Relaxed surfaces of SrIn2O4 (Pnma)

Miller indices refer to the conventional cell with roughly a = 9.8 Å, b = 3.3 Å, c = 11.5 Å. A slab's termination, or an adsorbate's site, needn't be the most stable one. Unless it was free, the lattice is the bulk crystal's, which may come from another functional.

A (001) slab with CO added as an adsorbate (1 C, 16 In, 33 O and 8 Sr atoms), relaxed in r2SCAN with the first 38 atoms held:
58
Lattice="6.5515 0 0 0 9.8527 0 0 0 26.1752" pbc="T T F"
O 2.457 0.037 6.621
O 5.733 0.037 6.621
O 0.819 6.942 7.22
O 4.095 6.942 7.22
Sr 2.457 2.268 7.36
Sr 5.733 2.268 7.36
In 0.819 9.056 7.617
In 4.095 9.056 7.617
In 2.457 5.761 7.704
In 5.733 5.761 7.704
O 0.819 4.175 7.799
O 4.095 4.175 7.799
O 0.819 1.284 8.847
O 4.095 1.284 8.847
O 2.457 8.635 9.232
O 5.733 8.635 9.232
O 2.457 5.596 9.8
O 5.733 5.596 9.8
In 2.457 0.722 10.235
In 5.733 0.722 10.235
In 0.819 4.16 10.198
In 4.095 4.16 10.198
Sr 0.819 7.423 10.679
Sr 4.095 7.423 10.679
O 2.457 2.863 10.859
O 5.733 2.863 10.859
O 0.819 0.184 11.524
O 4.095 0.184 11.524
O 0.819 5.111 12.152
O 4.095 5.111 12.152
O 2.457 7.789 12.816
O 5.733 7.789 12.816
Sr 0.819 2.497 12.997
Sr 4.095 2.497 12.997
In 2.457 5.648 13.44
In 5.733 5.648 13.44
In 0.819 9.087 13.477
In 4.095 9.087 13.477
O 2.453 0.677 13.866
O 5.737 0.677 13.866
O 2.459 3.707 14.447
O 5.731 3.706 14.445
O 0.82 6.188 14.845
O 4.095 6.196 14.834
O 4.095 9.107 15.834
O 0.819 9.102 15.869
In 2.457 0.839 15.96
In 5.735 0.838 15.96
In 4.095 4.124 16.034
In 0.82 4.133 16.054
Sr 2.471 7.202 16.333
Sr 5.719 7.202 16.336
O 0.82 2.02 16.447
O 4.096 2.014 16.453
O 2.465 4.943 17.07
O 5.727 4.944 17.069
C 4.093 6.292 18.704
O 4.109 5.721 19.676

A (001) slab with CO added as an adsorbate (1 C, 16 In, 33 O and 8 Sr atoms), relaxed in r2SCAN with the first 38 atoms held:
58
Lattice="6.5515 0 0 0 9.8527 0 0 0 26.1752" pbc="T T F"
O 2.457 0.037 6.621
O 5.733 0.037 6.621
O 0.819 6.942 7.22
O 4.095 6.942 7.22
Sr 2.457 2.268 7.36
Sr 5.733 2.268 7.36
In 0.819 9.056 7.617
In 4.095 9.056 7.617
In 2.457 5.761 7.704
In 5.733 5.761 7.704
O 0.819 4.175 7.799
O 4.095 4.175 7.799
O 0.819 1.284 8.847
O 4.095 1.284 8.847
O 2.457 8.635 9.232
O 5.733 8.635 9.232
O 2.457 5.596 9.8
O 5.733 5.596 9.8
In 2.457 0.722 10.235
In 5.733 0.722 10.235
In 0.819 4.16 10.198
In 4.095 4.16 10.198
Sr 0.819 7.423 10.679
Sr 4.095 7.423 10.679
O 2.457 2.863 10.859
O 5.733 2.863 10.859
O 0.819 0.184 11.524
O 4.095 0.184 11.524
O 0.819 5.111 12.152
O 4.095 5.111 12.152
O 2.457 7.789 12.816
O 5.733 7.789 12.816
Sr 0.819 2.497 12.997
Sr 4.095 2.497 12.997
In 2.457 5.648 13.44
In 5.733 5.648 13.44
In 0.819 9.087 13.477
In 4.095 9.087 13.477
O 2.454 0.689 13.845
O 5.734 0.704 13.819
O 5.732 3.679 14.384
O 2.463 3.711 14.524
O 0.811 6.095 14.885
O 4.106 6.099 14.902
O 0.773 9.133 15.785
O 4.12 9.14 15.77
In 5.738 0.799 15.925
In 2.468 0.882 15.936
In 0.802 4.074 15.972
In 4.171 4.086 16.004
Sr 2.44 7.458 16.034
O 0.817 2 16.419
O 4.118 2.006 16.428
Sr 5.697 6.989 16.848
O 5.788 4.718 17.099
O 2.473 4.675 17.3
C 2.396 5.84 17.966
O 3.505 6.451 18.078

A (001) slab with CO added as an adsorbate (1 C, 16 In, 33 O and 8 Sr atoms), relaxed in r2SCAN with the first 38 atoms held:
58
Lattice="6.5515 0 0 0 9.8527 0 0 0 26.1752" pbc="T T F"
O 2.457 0.037 6.621
O 5.733 0.037 6.621
O 0.819 6.942 7.22
O 4.095 6.942 7.22
Sr 2.457 2.268 7.36
Sr 5.733 2.268 7.36
In 0.819 9.056 7.617
In 4.095 9.056 7.617
In 2.457 5.761 7.704
In 5.733 5.761 7.704
O 0.819 4.175 7.799
O 4.095 4.175 7.799
O 0.819 1.284 8.847
O 4.095 1.284 8.847
O 2.457 8.635 9.232
O 5.733 8.635 9.232
O 2.457 5.596 9.8
O 5.733 5.596 9.8
In 2.457 0.722 10.235
In 5.733 0.722 10.235
In 0.819 4.16 10.198
In 4.095 4.16 10.198
Sr 0.819 7.423 10.679
Sr 4.095 7.423 10.679
O 2.457 2.863 10.859
O 5.733 2.863 10.859
O 0.819 0.184 11.524
O 4.095 0.184 11.524
O 0.819 5.111 12.152
O 4.095 5.111 12.152
O 2.457 7.789 12.816
O 5.733 7.789 12.816
Sr 0.819 2.497 12.997
Sr 4.095 2.497 12.997
In 2.457 5.648 13.44
In 5.733 5.648 13.44
In 0.819 9.087 13.477
In 4.095 9.087 13.477
O 2.46 0.677 13.865
O 5.728 0.678 13.865
O 2.454 3.707 14.444
O 5.735 3.706 14.442
O 0.819 6.198 14.836
O 4.094 6.191 14.844
O 0.818 9.101 15.831
O 4.095 9.099 15.863
In 2.457 0.834 15.96
In 5.731 0.834 15.96
In 0.818 4.117 16.037
In 4.093 4.129 16.058
Sr 2.45 7.205 16.326
Sr 5.741 7.201 16.331
O 4.094 2.014 16.445
O 0.818 2.008 16.452
O 2.448 4.946 17.066
O 5.739 4.943 17.065
O 0.835 6.877 18.7
C 0.855 5.797 19.085

A (001) slab (16 In, 32 O and 8 Sr atoms), relaxed in HSE06+D4 with the first 38 atoms held:
56
Lattice="6.5515 0 0 0 9.8527 0 0 0 26.1752" pbc="T T F"
O 2.457 0.037 6.621
O 5.733 0.037 6.621
O 0.819 6.942 7.22
O 4.095 6.942 7.22
Sr 2.457 2.268 7.36
Sr 5.733 2.268 7.36
In 0.819 9.056 7.617
In 4.095 9.056 7.617
In 2.457 5.761 7.704
In 5.733 5.761 7.704
O 0.819 4.175 7.799
O 4.095 4.175 7.799
O 0.819 1.284 8.847
O 4.095 1.284 8.847
O 2.457 8.635 9.232
O 5.733 8.635 9.232
O 2.457 5.596 9.8
O 5.733 5.596 9.8
In 2.457 0.722 10.235
In 5.733 0.722 10.235
In 0.819 4.16 10.198
In 4.095 4.16 10.198
Sr 0.819 7.423 10.679
Sr 4.095 7.423 10.679
O 2.457 2.863 10.859
O 5.733 2.863 10.859
O 0.819 0.184 11.524
O 4.095 0.184 11.524
O 0.819 5.111 12.152
O 4.095 5.111 12.152
O 2.457 7.789 12.816
O 5.733 7.789 12.816
Sr 0.819 2.497 12.997
Sr 4.095 2.497 12.997
In 2.457 5.648 13.44
In 5.733 5.648 13.44
In 0.819 9.087 13.477
In 4.095 9.087 13.477
O 2.457 0.665 13.863
O 5.733 0.665 13.863
O 2.457 3.709 14.422
O 5.733 3.709 14.422
O 0.819 6.207 14.814
O 4.095 6.207 14.814
In 2.457 0.836 15.94
In 5.733 0.836 15.94
O 0.819 9.101 15.851
O 4.095 9.101 15.851
In 0.819 4.125 16.03
In 4.095 4.125 16.03
Sr 2.457 7.188 16.278
Sr 5.733 7.188 16.278
O 0.819 2.01 16.411
O 4.095 2.01 16.411
O 2.457 4.961 17.008
O 5.733 4.961 17.008

A (001) slab with CO added as an adsorbate (1 C, 16 In, 33 O and 8 Sr atoms), relaxed in HSE06+D4 with the first 38 atoms held:
58
Lattice="6.5515 0 0 0 9.8527 0 0 0 26.1752" pbc="T T F"
O 2.457 0.037 6.621
O 5.733 0.037 6.621
O 0.819 6.942 7.22
O 4.095 6.942 7.22
Sr 2.457 2.268 7.36
Sr 5.733 2.268 7.36
In 0.819 9.056 7.617
In 4.095 9.056 7.617
In 2.457 5.761 7.704
In 5.733 5.761 7.704
O 0.819 4.175 7.799
O 4.095 4.175 7.799
O 0.819 1.284 8.847
O 4.095 1.284 8.847
O 2.457 8.635 9.232
O 5.733 8.635 9.232
O 2.457 5.596 9.8
O 5.733 5.596 9.8
In 2.457 0.722 10.235
In 5.733 0.722 10.235
In 0.819 4.16 10.198
In 4.095 4.16 10.198
Sr 0.819 7.423 10.679
Sr 4.095 7.423 10.679
O 2.457 2.863 10.859
O 5.733 2.863 10.859
O 0.819 0.184 11.524
O 4.095 0.184 11.524
O 0.819 5.111 12.152
O 4.095 5.111 12.152
O 2.457 7.789 12.816
O 5.733 7.789 12.816
Sr 0.819 2.497 12.997
Sr 4.095 2.497 12.997
In 2.457 5.648 13.44
In 5.733 5.648 13.44
In 0.819 9.087 13.477
In 4.095 9.087 13.477
O 2.453 0.674 13.854
O 5.737 0.674 13.854
O 2.459 3.709 14.427
O 5.73 3.709 14.427
O 0.819 6.188 14.83
O 4.095 6.195 14.819
O 0.819 9.102 15.839
O 4.095 9.105 15.807
In 2.455 0.842 15.925
In 5.734 0.842 15.925
In 0.819 4.132 16.03
In 4.095 4.119 16.008
Sr 2.47 7.197 16.292
Sr 5.719 7.197 16.292
O 0.819 2.015 16.402
O 4.095 2.007 16.407
O 2.465 4.945 17.023
O 5.725 4.945 17.023
C 4.094 6.307 18.711
O 4.093 5.736 19.676

A (001) slab with CO added as an adsorbate (1 C, 16 In, 33 O and 8 Sr atoms), relaxed in HSE06+D4 with the first 38 atoms held:
58
Lattice="6.5515 0 0 0 9.8527 0 0 0 26.1752" pbc="T T F"
O 2.457 0.037 6.621
O 5.733 0.037 6.621
O 0.819 6.942 7.22
O 4.095 6.942 7.22
Sr 2.457 2.268 7.36
Sr 5.733 2.268 7.36
In 0.819 9.056 7.617
In 4.095 9.056 7.617
In 2.457 5.761 7.704
In 5.733 5.761 7.704
O 0.819 4.175 7.799
O 4.095 4.175 7.799
O 0.819 1.284 8.847
O 4.095 1.284 8.847
O 2.457 8.635 9.232
O 5.733 8.635 9.232
O 2.457 5.596 9.8
O 5.733 5.596 9.8
In 2.457 0.722 10.235
In 5.733 0.722 10.235
In 0.819 4.16 10.198
In 4.095 4.16 10.198
Sr 0.819 7.423 10.679
Sr 4.095 7.423 10.679
O 2.457 2.863 10.859
O 5.733 2.863 10.859
O 0.819 0.184 11.524
O 4.095 0.184 11.524
O 0.819 5.111 12.152
O 4.095 5.111 12.152
O 2.457 7.789 12.816
O 5.733 7.789 12.816
Sr 0.819 2.497 12.997
Sr 4.095 2.497 12.997
In 2.457 5.648 13.44
In 5.733 5.648 13.44
In 0.819 9.087 13.477
In 4.095 9.087 13.477
O 2.454 0.688 13.826
O 5.734 0.701 13.803
O 5.733 3.681 14.359
O 2.464 3.712 14.505
O 0.815 6.084 14.874
O 4.101 6.088 14.892
O 4.114 9.146 15.737
O 0.777 9.138 15.751
In 5.738 0.796 15.889
In 2.468 0.889 15.896
In 0.8 4.066 15.94
In 4.17 4.075 15.972
Sr 2.437 7.471 15.997
O 0.816 1.993 16.364
O 4.12 1.999 16.374
Sr 5.695 6.948 16.823
O 5.784 4.695 17.057
O 2.469 4.642 17.266
C 2.381 5.82 17.877
O 3.485 6.427 18.013
